Relaxed crystal structures

Ni4SnSb12 (Im-3), relaxed in r2SCAN:
{"group": "Im-3", "cell": {"a": 9.251}, "sites": [["Ni", "8c", 0.25, 0.25, 0.25], ["Sn", "2a", 0, 0, 0], ["Sb", "24g", 0, 0.1579, 0.3348]]}

KRu4Sb12 (Im-3), relaxed in r2SCAN:
{"group": "Im-3", "cell": {"a": 9.369}, "sites": [["Ru", "8c", 0.25, 0.25, 0.25], ["K", "2a", 0, 0, 0], ["Sb", "24g", 0, 0.1584, 0.3431]]}

Rh4AuSb12 (Im-3), relaxed in r2SCAN:
{"group": "Im-3", "cell": {"a": 9.328}, "sites": [["Rh", "8c", 0.25, 0.25, 0.25], ["Au", "2a", 0, 0, 0], ["Sb", "24g", 0, 0.1534, 0.3374]]}

Pd4TlSb12 (Im-3), relaxed in r2SCAN:
{"group": "Im-3", "cell": {"a": 9.561}, "sites": [["Pd", "8c", 0.25, 0.25, 0.25], ["Tl", "2a", 0, 0, 0], ["Sb", "24g", 0, 0.1543, 0.345]]}

Co4AgSb12 (Im-3), relaxed in r2SCAN:
{"group": "Im-3", "cell": {"a": 9.097}, "sites": [["Co", "8c", 0.25, 0.25, 0.25], ["Ag", "2a", 0, 0, 0], ["Sb", "24g", 0, 0.1582, 0.3318]]}

Co4AgSb12 (Im-3), relaxed in LDA:
{"group": "Im-3", "cell": {"a": 8.944}, "sites": [["Co", "8c", 0.25, 0.25, 0.25], ["Ag", "2a", 0, 0, 0], ["Sb", "24g", 0, 0.1593, 0.3296]]}

CsAu4Sb12 (Im-3), relaxed in r2SCAN:
{"group": "Im-3", "cell": {"a": 9.892}, "sites": [["Au", "8c", 0.25, 0.25, 0.25], ["Cs", "2a", 0, 0, 0], ["Sb", "24g", 0, 0.1495, 0.354]]}

Au4HgSb12 (Im-3), relaxed in r2SCAN:
{"group": "Im-3", "cell": {"a": 9.806}, "sites": [["Au", "8c", 0.25, 0.25, 0.25], ["Hg", "2a", 0, 0, 0], ["Sb", "24g", 0, 0.148, 0.3514]]}

Os4TlSb12 (Im-3), relaxed in r2SCAN:
{"group": "Im-3", "cell": {"a": 9.405}, "sites": [["Os", "8c", 0.25, 0.25, 0.25], ["Tl", "2a", 0, 0, 0], ["Sb", "24g", 0, 0.1564, 0.3393]]}

Os4HgSb12 (Im-3), relaxed in r2SCAN:
{"group": "Im-3", "cell": {"a": 9.408}, "sites": [["Os", "8c", 0.25, 0.25, 0.25], ["Hg", "2a", 0, 0, 0], ["Sb", "24g", 0, 0.1544, 0.3341]]}

Os4PbSb12 (Im-3), relaxed in r2SCAN:
{"group": "Im-3", "cell": {"a": 9.401}, "sites": [["Os", "8c", 0.25, 0.25, 0.25], ["Pb", "2a", 0, 0, 0], ["Sb", "24g", 0, 0.1558, 0.338]]}
